Relaxed structures from a DFT study of the aqueous equilibrium [CeO(H2O)6]²⁺ ⇌ [Ce(OH)3(H2O)4]⁺ + H⁺

They can include metastable forms and fragments. Learned potentials proposed many of the starting structures.

A dissolved species (1 Ce, 12 H and 7 O atoms, charge +2, singlet), relaxed in B3LYP-D4 in a continuum of water:
20
pbc="F F F"
Ce -0.196 0.31 -0.514
O 0.55 -0.635 1.759
O -2.401 -0.791 0.155
O 1.329 2.185 0.315
O -1.616 2.083 0.645
O -0.69 0.928 -2.159
O 2.191 -0.151 -1.276
O -0.259 -2.088 -1.399
H 0.361 -1.577 1.907
H 1.495 -0.526 1.957
H -2.426 -1.759 0.094
H -2.761 -0.571 1.029
H 1.082 2.638 1.137
H 2.275 1.982 0.399
H -2.53 2.169 0.328
H -1.683 2.015 1.612
H 2.264 -0.619 -2.123
H 2.731 -0.664 -0.653
H 0.257 -2.736 -0.892
H 0.027 -2.194 -2.32

A dissolved species (1 Ce, 14 H and 8 O atoms, charge +2, singlet), relaxed in B3LYP-D4 in a continuum of water:
23
pbc="F F F"
Ce -0.46 0.357 0.204
O -1.399 1.551 -1.842
O 1.38 0.491 -1.547
O -0.454 2.366 0.811
O -1.056 -1.285 -1.722
O -2.493 -0.052 0.518
O -0.581 -0.061 2.723
O 0.54 -1.926 0.67
O 1.857 0.673 1.363
H -0.865 2.296 -2.161
H -1.466 0.936 -2.592
H 1.164 0.16 -2.434
H 2.22 0.07 -1.305
H 0.337 2.93 0.797
H -1.704 -1.961 -1.47
H -0.301 -1.775 -2.086
H -2.91 -0.916 0.367
H -1.021 -0.886 2.983
H 0.306 -0.102 3.118
H 1.195 -2.002 1.383
H 0.914 -2.403 -0.088
H 2.278 1.531 1.191
H 2.52 0.007 1.119

A dissolved species (1 Ce, 16 H and 9 O atoms, charge +2, singlet), relaxed in B3LYP-D4 in a continuum of water:
26
pbc="F F F"
Ce 0.038 -0.065 0.114
O 0.334 0.69 -2.359
O -0.767 -2.085 -1.169
O 1.858 -1.043 -0.369
O -2.188 0.482 -1.203
O -1.651 -0.176 1.402
O 1.006 0.844 2.272
O 0.355 -2.044 1.768
O 1.971 1.742 -0.148
O -0.665 2.474 0.19
H -0.102 0.105 -3
H 1.273 0.672 -2.604
H -0.314 -2.917 -0.955
H -1.716 -2.275 -1.085
H 1.907 -2 -0.525
H -2.296 0.188 -2.121
H -2.957 0.131 -0.726
H -1.536 -0.26 2.362
H 1.863 1.253 2.066
H 1.186 0.16 2.937
H 0.965 -2.749 1.502
H -0.467 -2.492 2.024
H 2.655 1.507 -0.794
H 1.595 2.582 -0.456
H -1.546 2.487 -0.219
H -0.801 2.789 1.098

A dissolved species (1 Ce, 16 H and 9 O atoms, charge +2, singlet), relaxed in B3LYP-D4 in a continuum of water:
26
pbc="F F F"
Ce 0.045 -0.066 0.115
O 0.377 0.723 -2.346
O -0.687 -2.094 -1.209
O 1.891 -1.01 -0.333
O -2.164 0.439 -1.253
O -1.665 -0.201 1.373
O 0.933 0.849 2.31
O 0.344 -2.06 1.745
O 1.942 1.772 -0.083
O -0.717 2.464 0.179
H -0.016 0.129 -3.005
H 1.322 0.751 -2.563
H -0.245 -2.923 -0.963
H -1.638 -2.284 -1.173
H 1.964 -1.966 -0.487
H -2.24 0.146 -2.175
H -2.938 0.068 -0.799
H -1.573 -0.275 2.337
H 1.804 1.249 2.15
H 1.067 0.174 2.995
H 0.957 -2.764 1.483
H -0.482 -2.509 1.986
H 2.641 1.556 -0.72
H 1.554 2.608 -0.389
H -1.585 2.457 -0.258
H -0.89 2.766 1.084

A dissolved species (1 Ce, 14 H and 8 O atoms, charge +2, singlet), relaxed in B3LYP-D4 in a continuum of water:
23
pbc="F F F"
Ce -0.304 -0.323 -0.421
O 1.919 1.085 -0.343
O -1.509 -1.23 -1.465
O 1.44 -1.287 -2.057
O 0.537 0.482 2.007
O 0.772 -2.381 0.671
O -1.797 1.665 0.223
O -1.902 -1.143 1.426
O -0.284 1.352 -2.37
H 2.023 1.835 -0.95
H 1.933 1.463 0.553
H 2.367 -1.238 -1.773
H 1.3 -2.209 -2.326
H -0.124 1.014 2.479
H 0.73 -0.262 2.6
H 0.503 -2.552 1.588
H 1.743 -2.394 0.679
H -2.014 1.729 1.167
H -1.452 2.538 -0.022
H -1.951 -0.6 2.229
H -2.82 -1.253 1.132
H 0.019 2.256 -2.188
H -1.128 1.452 -2.839

A dissolved species (1 Ce, 10 H and 6 O atoms, charge +2, singlet), relaxed in B3LYP-D4 in a continuum of water:
17
pbc="F F F"
Ce 0.165 -0.247 -0.636
O 1.245 -1.097 -1.827
O 2.099 0.981 0.356
O 0.603 -1.595 1.462
O -0.551 1.587 -2.194
O -1.202 1.126 1.039
O -1.642 -1.97 -0.798
H 2.98 0.574 0.32
H 2.012 1.353 1.249
H 1.156 -1.175 2.142
H -0.174 -1.939 1.932
H -0.856 2.433 -1.828
H 0.018 1.813 -2.948
H -1.198 2.088 0.898
H -0.953 0.997 1.969
H -2.291 -2.053 -0.081
H -1.411 -2.877 -1.056

A dissolved species (1 Ce, 14 H and 8 O atoms, charge +2, singlet), relaxed in B3LYP-D4 in a continuum of water:
23
pbc="F F F"
Ce -0.16 -0.386 -0.464
O 2.001 1.001 0.273
O 0.795 0.869 -2.483
O -2.018 1.106 -1.452
O 2.046 -1.617 -0.988
O -0.72 1.586 1.219
O -0.817 -1.721 -1.535
O 0.549 -1.677 1.638
O -2.278 -0.961 0.894
H 2.306 0.748 1.159
H 1.816 1.952 0.338
H 0.105 1.257 -3.046
H 1.388 1.605 -2.261
H -2.911 0.759 -1.295
H -2.031 2.009 -1.094
H 2.832 -1.39 -0.466
H 1.998 -2.586 -0.978
H -0.15 1.608 2.004
H -1.628 1.591 1.563
H 1.505 -1.739 1.793
H 0.166 -1.387 2.481
H -2.521 -1.9 0.865
H -2.274 -0.726 1.836

A dissolved species (1 Ce, 14 H and 8 O atoms, charge +2, singlet), relaxed in B3LYP-D4 in a continuum of water:
23
pbc="F F F"
Ce -0.037 0.555 -0.34
O 2.136 1.081 0.908
O 0.014 2.023 -1.434
O -1.357 -0.885 1.419
O 1.013 -1.861 0.418
O 1.847 -0.199 -1.914
O -2.582 1.049 -0.386
O -1.069 -1.121 -1.977
O -0.555 2.114 1.65
H 2.141 0.909 1.864
H 2.922 0.631 0.559
H -0.705 -1.573 1.64
H -1.568 -0.438 2.255
H 1.036 -2.505 -0.307
H 1.935 -1.779 0.71
H 2.502 -0.826 -1.571
H 2.356 0.513 -2.332
H -3.149 0.323 -0.081
H -2.948 1.322 -1.242
H -0.423 -1.649 -2.474
H -1.69 -1.762 -1.595
H -0.314 1.771 2.525
H -1.505 2.307 1.703

A dissolved species with 12 outer waters (1 Ce, 38 H and 20 O atoms, charge +2, singlet), relaxed in B3LYP-D4 in a continuum of water:
59
pbc="F F F"
Ce -0.531 1.793 -1.187
O 1.624 2.54 0.102
O -0.538 3.15 -2.426
O 0.093 -0.193 0.344
O 1.718 -1.679 -1.282
O 1.524 0.815 -2.379
O -3.027 1.472 -0.916
O -1.353 0.011 -2.745
O -1.304 3.251 0.754
H 1.424 2.851 1.019
H 2.15 1.734 0.227
H 0.541 -0.828 -0.272
H 0.803 0.012 1.003
H 1.216 -2.473 -1.572
H 2.259 -1.978 -0.515
H 1.767 -0.055 -1.983
H 2.302 1.421 -2.325
H -3.32 1.565 0.02
H -3.473 0.655 -1.252
H -0.76 -0.182 -3.509
H -1.506 -0.835 -2.258
H -0.615 3.367 1.451
H -2.073 2.85 1.221
O 0.131 0.934 3.921
H 0.04 0.821 4.879
H -0.626 0.453 3.505
O 0.127 -3.931 -1.561
H 0.147 -4.684 -2.171
H 0.437 -4.271 -0.68
O 3.319 2.867 -2.153
H 4.252 2.717 -1.936
H 2.894 3.091 -1.302
O -4.277 -0.834 -1.742
H -3.563 -1.479 -1.549
H -5.006 -1.076 -1.152
O -1.907 -2.165 -1.16
H -1.251 -2.882 -1.347
H -1.644 -1.809 -0.297
O -3.362 1.754 1.781
H -4.114 1.923 2.367
H -2.901 0.947 2.117
O 2.814 -2.402 1.15
H 3.737 -2.601 1.366
H 2.583 -1.591 1.662
O -1.758 -0.353 2.4
H -2.078 -1.235 2.642
H -1.197 -0.473 1.599
O 0.732 3.254 2.577
H 0.998 3.99 3.148
H 0.529 2.489 3.169
O 1.098 -4.559 0.891
H 1.69 -3.793 1.079
H 0.44 -4.554 1.602
O 0.506 -0.091 -4.763
H 0.913 -0.939 -4.997
H 1.063 0.27 -4.035
O 2.065 0.002 2.255
H 2.773 0.663 2.216
H 1.478 0.286 2.997

A dissolved species with 12 outer waters (1 Ce, 38 H and 20 O atoms, charge +2, singlet), relaxed in B3LYP-D4 in a continuum of water:
59
pbc="F F F"
Ce 0.055 1.409 -0.924
O 2.319 2.193 -0.122
O -0.076 2.839 -2.076
O -1.034 0.141 1.169
O 1.347 -0.875 -0.148
O 1.711 0.663 -2.777
O -2.436 2 -0.701
O -1.178 -0.353 -2.322
O -0.189 3.062 1.055
H 2.405 2.108 0.853
H 3.102 1.769 -0.546
H -0.456 0.053 1.943
H -1.918 0.457 1.486
H 0.921 -1.737 -0.354
H 2.302 -1.027 -0.335
H 1.547 -0.241 -3.118
H 2.649 0.694 -2.483
H -2.964 1.58 0.019
H -2.893 1.789 -1.547
H -0.574 -0.893 -2.882
H -1.569 -0.986 -1.663
H 0.432 2.762 1.762
H -1.077 3.001 1.439
O 4.07 -1.421 -0.285
H 4.268 -1.39 0.688
H 4.392 -2.277 -0.606
O 0.727 -1.739 -3.761
H 0.992 -2.613 -3.435
H 0.654 -1.833 -4.724
O -2.018 -1.949 -0.299
H -1.614 -1.297 0.322
H -1.338 -2.653 -0.384
O -3.285 1.184 -3.214
H -4.1 0.663 -3.267
H -2.567 0.525 -3.066
O -5.14 2.187 3.272
H -5.286 3.109 3.008
H -4.738 2.247 4.153
O 1.626 -0.696 2.554
H 1.118 -1.37 3.03
H 1.467 -0.849 1.586
O 1.815 2.023 2.593
H 2.262 2.388 3.37
H 1.715 1.054 2.752
O 4.196 0.898 -1.601
H 4.342 0.025 -1.156
H 5.056 1.21 -1.916
O -3.606 0.8 1.452
H -4.072 -0.045 1.243
H -4.152 1.289 2.111
O -4.592 -1.639 0.609
H -3.707 -1.926 0.28
H -4.82 -2.271 1.307
O 4.343 -1.221 2.405
H 4.839 -0.437 2.683
H 3.396 -1.006 2.581
O 0.292 -3.436 -0.607
H 0.581 -4.084 0.055
H 0.457 -3.86 -1.464

A dissolved species with 12 outer waters (1 Ce, 38 H and 20 O atoms, charge +2, singlet), relaxed in B3LYP-D4 in a continuum of water:
59
pbc="F F F"
Ce -1.055 1.388 -0.616
O 0.824 2.607 0.548
O -1.91 2.75 -1.503
O 0.004 -0.638 0.571
O 2.346 -0.602 -0.657
O 1.054 1.358 -2.045
O -3.243 0.085 -0.106
O -1.473 -0.351 -2.485
O -1.713 2.035 1.733
H 0.863 2.321 1.495
H 1.763 2.603 0.232
H 0.945 -0.65 0.231
H 0.06 -0.552 1.536
H 2.399 -1.364 -1.273
H 3.191 -0.487 -0.171
H 1.655 0.746 -1.55
H 0.945 0.916 -2.914
H -3.017 -0.833 0.116
H -3.744 0.03 -0.971
H -0.8 -0.337 -3.206
H -1.365 -1.24 -2.069
H -1.018 1.777 2.381
H -2.589 1.73 2.072
O 0.634 1.602 3.079
H 0.843 2.184 3.847
H 1.262 0.844 3.122
O 2.009 -2.81 1.848
H 2.14 -2.533 0.926
H 1.074 -3.066 1.888
O 2.534 -0.422 3.089
H 2.289 -1.312 2.728
H 2.892 -0.591 3.974
O -0.776 -2.638 -1.148
H -1.317 -3.395 -0.876
H -0.586 -2.12 -0.334
O -4.275 1.195 2.192
H -4.441 0.512 2.859
H -4.106 0.705 1.355
O 1.621 -2.483 -2.54
H 0.783 -2.714 -2.075
H 2 -3.323 -2.842
O 4.268 0.25 1.075
H 3.751 0.039 1.892
H 5.187 0.005 1.26
O 1.121 3.326 5.178
H 0.925 2.949 6.05
H 2.045 3.617 5.243
O 3.475 2.627 -0.099
H 3.622 2.518 -1.051
H 3.829 1.801 0.308
O 0.703 -0.428 -4.131
H 0.778 -0.519 -5.093
H 1.115 -1.231 -3.731
O -4.216 0.033 -2.589
H -3.276 -0.127 -2.824
H -4.7 -0.778 -2.867
O -5.596 -2.269 -3.339
H -6.517 -2.076 -3.578
H -5.216 -2.661 -4.141

A dissolved species with 12 outer waters (1 Ce, 38 H and 20 O atoms, charge +2, singlet), relaxed in B3LYP-D4 in a continuum of water:
59
pbc="F F F"
Ce -1.428 0.934 -0.293
O 0.518 1.681 1.2
O -1.552 2.604 -1.055
O -2.769 -0.985 1.028
O 0.101 -1.212 0.31
O 0.693 0.899 -1.805
O -4.055 1.013 -0.775
O -2.011 -0.346 -2.404
O -2.396 1.99 1.847
H 0.262 1.518 2.136
H 1.311 1.112 1.055
H -2.225 -1.288 1.79
H -3.586 -0.601 1.41
H 0.041 -1.925 -0.373
H 1.047 -0.951 0.368
H 1.307 0.227 -1.473
H 1.168 1.757 -1.644
H -4.462 0.228 -1.232
H -4.244 1.774 -1.344
H -1.252 -0.641 -2.956
H -2.439 -1.175 -2.099
H -1.865 1.676 2.614
H -3.305 1.652 2.001
O -4.853 0.72 1.79
H -5.756 0.819 2.125
H -4.87 0.944 0.832
O -0.571 0.963 3.622
H -0.606 -0.019 3.522
H -0.332 1.149 4.542
O -0.79 -1.629 2.819
H -0.609 -2.482 3.242
H -0.314 -1.632 1.95
O 0.25 -1.188 -3.724
H 0.336 -1.252 -4.688
H 0.722 -0.377 -3.459
O 2.583 -0.078 0.704
H 3.227 0.373 0.099
H 3.102 -0.405 1.454
O -0.21 -3.053 -1.695
H 0.335 -3.854 -1.726
H 0.031 -2.528 -2.491
O 6.599 1.902 0.223
H 6.948 1.065 0.614
H 6.507 2.514 0.969
O -5.156 -1.178 -1.948
H -4.485 -1.869 -1.762
H -5.959 -1.472 -1.492
O 4.223 1.343 -0.926
H 5.102 1.562 -0.515
H 4.424 0.966 -1.797
O 2.101 3.103 -1.087
H 2.935 2.585 -0.992
H 1.729 3.138 -0.19
O 7.545 -0.516 1.151
H 7.981 -0.494 2.017
H 6.822 -1.154 1.259
O -2.943 -2.696 -1.133
H -2.871 -2.2 -0.285
H -2.035 -3.011 -1.328

A dissolved species with 12 outer waters (1 Ce, 36 H and 19 O atoms, charge +2, singlet), relaxed in B3LYP-D4 in a continuum of water:
56
pbc="F F F"
Ce -1.239 -0.125 -1.891
O -0.412 -0.44 0.528
O -3.304 -0.815 -0.58
O 0.266 1.924 -2.137
O -2.607 1.985 -1.256
O -1.953 -0.192 -3.583
O 1.148 -0.858 -2.545
O -1.113 -2.653 -1.69
H -0.889 -1.177 0.941
H 0.564 -0.667 0.593
H -3.277 -1.735 -0.225
H -3.468 -0.218 0.183
H 0.022 2.63 -1.5
H 1.199 1.706 -1.915
H -3.112 1.812 -0.429
H -1.99 2.7 -0.993
H 1.782 -0.244 -2.12
H 1.36 -1.732 -2.146
H -1.752 -3.026 -1.036
H -0.223 -2.947 -1.392
O 2.178 -0.985 0.64
H 2.533 -0.278 0.049
H 2.506 -0.792 1.548
O -2.987 -3.422 0.142
H -3.657 -4.106 -0.117
H -2.679 -3.663 1.029
O 2.725 1.073 -1.12
H 2.607 1.807 -0.458
H 3.587 1.239 -1.573
O 2.204 3.089 0.613
H 1.323 3.38 0.303
H 2.038 2.763 1.527
O -0.921 1.864 1.932
H -0.717 1.035 1.436
H -0.138 1.989 2.514
O 2.877 -0.341 3.248
H 3.827 -0.27 3.441
H 2.538 -0.977 3.899
O 1.513 -3.088 -0.963
H 1.875 -2.492 -0.265
H 2.158 -3.799 -1.092
O 1.575 2.101 3.146
H 2.041 1.24 3.271
H 1.786 2.632 3.928
O 5.112 1.446 -2.439
H 4.993 1.91 -3.284
H 5.747 1.995 -1.951
O -4.829 -5.237 -0.7
H -5.538 -5.419 -0.062
H -4.447 -6.108 -0.893
O -0.575 3.59 -0.106
H -0.835 4.503 0.087
H -0.757 3.052 0.714
O -3.564 1.25 1.248
H -2.769 1.533 1.748
H -4.333 1.555 1.752

A dissolved species with 12 outer waters (1 Ce, 36 H and 19 O atoms, charge +2, singlet), relaxed in B3LYP-D4 in a continuum of water:
56
pbc="F F F"
Ce -0.842 1.572 -1.122
O 0.428 0.597 0.824
O -2.87 0.257 -0.334
O 0.556 3.622 -0.451
O -2.071 3.104 0.485
O -1.71 2.164 -2.633
O 1.434 1.45 -2.249
O -0.529 -0.895 -1.809
H 0.151 -0.333 1.026
H 1.42 0.571 0.825
H -3.289 -0.457 -0.886
H -2.828 -0.076 0.596
H 0.226 4.042 0.357
H 1.503 3.395 -0.284
H -3.045 2.978 0.389
H -1.84 2.787 1.389
H 1.725 0.526 -2.437
H 2.138 1.837 -1.681
H -0.797 -1.485 -1.086
H 0.413 -1.129 -2.025
O 3.108 0.275 1.107
H 2.907 -0.28 1.891
H 3.445 -0.365 0.435
O 3.909 -1.694 -0.65
H 3.786 -2.441 -0.004
H 4.836 -1.729 -0.931
O 2.03 -1.213 -2.518
H 2.742 -1.463 -1.871
H 2.242 -1.656 -3.352
O -0.356 -1.849 1.679
H -0.52 -2.586 1.071
H -1.243 -1.529 1.976
O 2.139 -1.673 2.88
H 2.126 -1.772 3.844
H 1.202 -1.752 2.586
O -1.142 1.815 2.731
H -0.756 2.17 3.546
H -0.396 1.457 2.196
O -4.104 -1.541 -1.915
H -4.139 -2.44 -1.554
H -3.503 -1.599 -2.699
O -2.245 -1.426 -3.919
H -1.544 -1.258 -3.247
H -1.999 -2.265 -4.338
O -4.651 2.366 -0.068
H -5.25 2.215 0.679
H -4.179 1.511 -0.198
O -2.603 -0.459 2.302
H -3.355 -0.658 2.881
H -2.189 0.368 2.649
O 3.07 2.62 -0.325
H 3.209 1.891 0.32
H 3.917 3.082 -0.413
O 3.477 -3.502 1.303
H 2.867 -4.227 1.099
H 2.988 -2.92 1.933

A dissolved species with 12 outer waters (1 Ce, 36 H and 19 O atoms, charge +2, singlet), relaxed in B3LYP-D4 in a continuum of water:
56
pbc="F F F"
Ce 0.649 0.599 -2.041
O -0.02 0.646 0.353
O -1.896 0.447 -2.246
O 2.595 2.163 -1.476
O -0.084 3.039 -1.84
O 0.819 0.562 -3.87
O 2.689 -0.812 -1.392
O -0.12 -1.866 -1.698
H -0.793 0.083 0.612
H 0.717 0.466 0.999
H -2.192 -0.148 -2.998
H -2.318 0.107 -1.441
H 2.316 3.066 -1.263
H 3.132 1.844 -0.709
H -0.976 3.18 -2.245
H -0.181 3.296 -0.9
H 2.462 -1.657 -0.943
H 3.256 -0.328 -0.749
H -1.002 -1.901 -1.296
H 0.472 -2.399 -1.106
O -0.457 -2.77 -4.3
H -0.257 -2.554 -3.36
H -0.674 -3.714 -4.304
O -2.213 -0.73 1.115
H -2.311 -1.665 0.873
H -3.037 -0.306 0.826
O 0.31 2.103 3.53
H 0.068 2.677 2.768
H 0.507 2.702 4.266
O -0.448 3.241 1.042
H -1.391 3.452 1.126
H -0.416 2.282 0.804
O -1.571 0.022 3.829
H -0.939 0.769 3.733
H -1.792 -0.248 2.915
O -0.17 -2.097 4.854
H -0.794 -2.761 5.183
H -0.73 -1.331 4.564
O -2.569 -1.032 -4.343
H -1.868 -1.729 -4.405
H -3.405 -1.516 -4.253
O 1.714 -3.063 -0.117
H 1.981 -3.989 -0.221
H 1.47 -2.941 0.83
O 0.715 -2.227 2.291
H 0.459 -2.368 3.239
H -0.107 -1.924 1.872
O -2.56 3.032 -2.978
H -3.274 3.423 -2.452
H -2.534 2.083 -2.718
O 1.883 0.257 2.213
H 1.566 -0.659 2.397
H 1.445 0.86 2.855
O 3.867 0.818 0.486
H 4.76 0.879 0.856
H 3.248 0.635 1.237

A dissolved species with 12 outer waters (1 Ce, 36 H and 19 O atoms, charge +2, singlet), relaxed in B3LYP-D4 in a continuum of water:
56
pbc="F F F"
Ce 0.08 0.153 -1.423
O 0.386 -0.193 1.112
O -2.33 -0.188 -0.594
O 1.873 1.97 -1.18
O -0.969 2.447 -1.404
O -0.345 0.019 -3.206
O 2.379 -0.741 -1.93
O -0.181 -2.385 -1.213
H 0.311 -1.145 1.357
H 1.212 0.166 1.529
H -2.83 -1.049 -0.586
H -2.384 0.168 0.323
H 1.808 2.533 -0.367
H 2.794 1.67 -1.211
H -1.903 2.372 -1.713
H -1.017 2.861 -0.505
H 2.38 -1.701 -2.135
H 2.978 -0.651 -1.147
H -0.27 -2.631 -0.262
H 0.635 -2.858 -1.517
O 1.628 3.344 1.146
H 0.642 3.451 1.233
H 2.015 4.226 1.255
O -2.254 -3.525 -2.628
H -2.133 -4.486 -2.643
H -1.455 -3.17 -2.169
O -1.05 3.41 1.143
H -1.468 2.625 1.567
H -1.583 4.202 1.393
O -3.53 1.748 -2.157
H -4.259 2.177 -1.685
H -3.276 0.977 -1.597
O 2.599 1.003 2.088
H 2.79 0.995 3.038
H 2.327 1.928 1.86
O -0.145 -2.854 1.502
H -0.938 -3.061 2.022
H 0.525 -3.499 1.78
O 2.193 -3.48 -1.889
H 2.402 -4.264 -2.417
H 2.68 -3.56 -1.028
O 3.448 -3.303 0.506
H 2.851 -3.466 1.252
H 3.627 -2.333 0.526
O -2.444 5.692 1.781
H -2.598 5.801 2.733
H -3.33 5.733 1.387
O 3.931 -0.575 0.306
H 4.858 -0.308 0.214
H 3.535 0.036 0.975
O -3.798 -2.444 -0.662
H -3.72 -2.987 0.137
H -3.329 -2.955 -1.369
O -1.956 0.943 1.903
H -2.321 0.649 2.751
H -1.069 0.516 1.817

A dissolved species with 12 outer waters (1 Ce, 40 H and 21 O atoms, charge +2, singlet), relaxed in B3LYP-D4 in a continuum of water:
62
pbc="F F F"
Ce -0.424 2.019 -1.11
O 1.39 2.417 0.677
O -0.026 3.595 -1.935
O -1.723 -0.702 0.993
O 0.514 -1.473 -0.39
O 1.553 0.552 -1.765
O -2.92 2.251 -1.611
O -3.269 -0.616 -1.315
O -1.544 1.955 1.148
H 1.08 2.063 1.526
H 2.252 1.952 0.512
H -0.895 -0.985 0.53
H -1.734 -1.201 1.838
H 0.32 -2.288 -0.906
H 1.25 -1.65 0.243
H 1.217 -0.299 -1.36
H 2.365 0.746 -1.241
H -3.361 2.759 -0.885
H -3.308 1.354 -1.568
H -3.34 -1.55 -1.629
H -2.832 -0.685 -0.435
H -1.128 2.33 1.971
H -1.655 0.972 1.275
O -1.175 0.334 -2.774
H -1.943 -0.131 -2.353
H -0.673 -0.35 -3.282
O 3.485 0.837 0.147
H 3.273 0.019 0.672
H 4.435 1.003 0.236
O 2.509 -1.314 1.455
H 3.075 -2.038 1.812
H 1.959 -0.987 2.21
O 0.868 -0.361 3.449
H 0.053 -0.91 3.489
H 0.553 0.529 3.227
O -3.133 -3.213 -2.212
H -3.509 -3.875 -1.613
H -2.157 -3.354 -2.172
O 4.111 -3.343 2.44
H 4.988 -3.36 2.026
H 3.746 -4.226 2.268
O 1.005 4.953 1.788
H 1.333 4.189 1.267
H 1.795 5.35 2.183
O -0.512 3.202 3.295
H 0.058 2.726 3.918
H 0.068 3.886 2.88
O -1.455 -1.941 3.471
H -2.106 -1.749 4.166
H -1.327 -2.902 3.504
O 2.443 -0.27 -4.246
H 2.215 0.081 -3.352
H 3.255 -0.784 -4.118
O 0.109 -1.617 -4.199
H -0.261 -1.773 -5.08
H 1.012 -1.227 -4.339
O -0.358 -3.37 -2.174
H -0.128 -2.832 -2.974
H 0.049 -4.239 -2.313
O -3.782 3.487 0.664
H -4.601 3.132 1.043
H -3.06 2.924 1.028

A dissolved species with 12 outer waters (1 Ce, 40 H and 21 O atoms, charge +2, singlet), relaxed in B3LYP-D4 in a continuum of water:
62
pbc="F F F"
Ce -0.35 0.718 -0.874
O 1.409 0.385 1.039
O 0.121 2.45 -1.286
O -2.156 -1.044 0.047
O 0.571 -1.782 -0.826
O 1.976 0.328 -1.992
O -2.754 1.5 -1.446
O -2.668 -2.159 -2.458
O -1.36 1.671 1.199
H 1.047 0.079 1.905
H 2.031 -0.307 0.763
H -1.717 -1.674 0.653
H -2.892 -0.659 0.547
H 0.287 -2.382 -1.551
H 0.269 -2.198 0.009
H 2.364 -0.45 -1.562
H 2.614 1.088 -1.847
H -3.243 1.72 -0.638
H -3.368 0.949 -1.996
H -1.921 -2.762 -2.663
H -2.524 -1.876 -1.527
H -0.82 2.384 1.635
H -1.716 1.1 1.917
O -1.008 0.005 -3.204
H -1.608 -0.767 -3.104
H -0.247 -0.291 -3.762
O -2.315 0.098 3.287
H -2.734 -0.796 3.191
H -2.77 0.537 4.021
O -0.237 -3.432 -2.928
H -0.061 -4.385 -2.867
H 0.152 -3.155 -3.773
O 0.186 3.575 2.345
H 0.408 3.121 3.193
H 1.016 3.501 1.828
O -4.334 -0.023 -3.073
H -5.234 -0.194 -2.755
H -3.866 -0.882 -2.998
O 0.299 -0.513 3.393
H -0.666 -0.299 3.494
H 0.563 -1.013 4.18
O -3.072 -2.495 2.978
H -3.77 -2.679 2.33
H -2.236 -2.713 2.516
O 6.251 1.771 -1.595
H 6.827 2.551 -1.561
H 6.538 1.225 -0.846
O 0.823 2.062 4.57
H 1.75 2.157 4.836
H 0.764 1.172 4.164
O -0.504 -2.614 1.668
H -0.152 -3.488 1.898
H -0.086 -1.974 2.288
O 3.547 2.425 -1.565
H 4.507 2.209 -1.531
H 3.296 2.675 -0.647
O 1.317 -0.52 -4.523
H 1.588 -1.445 -4.629
H 1.724 -0.229 -3.673
O 2.597 2.869 1.024
H 3.304 2.926 1.685
H 2.244 1.95 1.098

A dissolved species with 12 outer waters (1 Ce, 40 H and 21 O atoms, charge +2, singlet), relaxed in B3LYP-D4 in a continuum of water:
62
pbc="F F F"
Ce 0.238 1.729 -1.982
O 2.086 0.869 -0.432
O 0.887 3.306 -2.629
O -1.608 -0.514 0.581
O 1.801 -1.629 -1.426
O 2.042 0.431 -3.342
O -2.16 2.401 -2.228
O -0.904 -1.983 -1.636
O -0.495 2.107 0.362
H 1.942 0.985 0.538
H 2.042 -0.103 -0.634
H -1.176 0.356 0.445
H -2.169 -0.368 1.372
H 0.826 -1.798 -1.481
H 2.131 -2.236 -0.729
H 2.101 -0.427 -2.868
H 2.889 0.891 -3.123
H -2.745 2.861 -1.561
H -2.674 1.658 -2.58
H -1.162 -2.938 -1.581
H -1.28 -1.554 -0.836
H 0.19 1.969 1.072
H -1.276 2.508 0.817
O -1.009 0.062 -3.384
H -1.019 -0.791 -2.878
H -0.542 -0.11 -4.238
O 4.11 1.762 -2.13
H 4.95 1.296 -2.005
H 3.56 1.518 -1.353
O -2.606 2.858 1.897
H -2.672 2 2.388
H -2.454 3.543 2.566
O 0.578 -0.094 -5.613
H 0.782 -0.962 -5.993
H 1.299 0.082 -4.967
O 1.393 1.472 2.133
H 0.96 0.876 2.789
H 1.832 2.196 2.639
O 2.627 3.56 3.419
H 3.395 3.305 3.954
H 2.048 4.033 4.038
O 0.037 -2.296 1.929
H 0.911 -2.491 1.524
H -0.432 -1.679 1.32
O -2.595 0.383 3.035
H -1.722 0.166 3.446
H -3.272 0.07 3.655
O -1.409 -4.592 1.431
H -0.942 -5.342 1.831
H -0.87 -3.796 1.666
O -1.493 -4.62 -1.305
H -2.387 -4.884 -1.57
H -1.489 -4.674 -0.315
O -0.017 -0.271 3.745
H 0.272 -0.486 4.645
H 0.087 -1.102 3.214
O -3.727 3.646 -0.464
H -4.655 3.378 -0.548
H -3.445 3.344 0.432
O 2.5 -3.078 0.837
H 2.588 -4.044 0.816
H 3.299 -2.762 1.289

A dissolved species with 12 outer waters (1 Ce, 40 H and 21 O atoms, charge +2, singlet), relaxed in B3LYP-D4 in a continuum of water:
62
pbc="F F F"
Ce -0.552 1.718 -0.379
O 0.751 2.213 1.777
O -1.004 3.294 -1.199
O -0.293 -0.012 2.998
O 0.271 -0.687 0.331
O 1.872 2.101 -1.181
O -2.589 0.235 -0.443
O -2.003 -1.7 -2.272
O -2.248 2.38 1.402
H 0.409 1.518 2.391
H 1.715 2.024 1.667
H -0.099 -0.375 2.107
H -1.271 -0.039 3.024
H -0.145 -1.266 -0.328
H 1.261 -0.76 0.189
H 2.169 1.325 -1.717
H 2.493 2.125 -0.418
H -2.805 -0.096 0.463
H -2.459 -0.556 -1.018
H -2.717 -1.95 -2.912
H -1.562 -2.526 -2.022
H -1.869 3.085 1.985
H -2.472 1.631 1.979
O -0.333 0.431 -2.55
H -0.951 -0.338 -2.612
H -0.468 1.022 -3.341
O 0.801 -2.108 4.406
H 1.699 -1.879 4.69
H 0.428 -1.276 4.026
O 2.326 -0.197 -2.612
H 2.713 -0.177 -3.5
H 1.347 -0.135 -2.731
O -0.463 2.236 -4.525
H 0.252 2.832 -4.186
H -0.144 1.915 -5.382
O 3.095 -3.52 0.782
H 2.232 -3.559 1.256
H 3.766 -3.704 1.457
O -2.958 -0.508 2.195
H -3.838 -0.424 2.592
H -2.748 -1.479 2.219
O 0.531 -3.257 1.924
H 0.463 -2.438 1.4
H 0.715 -2.933 2.841
O 2.893 -0.907 -0.002
H 2.909 -0.828 -0.98
H 3.082 -1.85 0.23
O -2.278 -3.147 2.254
H -2.708 -3.676 1.565
H -1.313 -3.28 2.115
O 3.297 1.551 1.101
H 3.324 0.605 0.819
H 4.174 1.775 1.446
O -4.007 -2.25 -4.022
H -4.71 -2.804 -3.646
H -3.724 -2.726 -4.819
O -0.811 4.293 2.718
H -0.835 4.332 3.687
H -0.052 3.708 2.501
O 1.46 3.819 -3.354
H 1.687 3.307 -2.545
H 2.291 3.895 -3.846
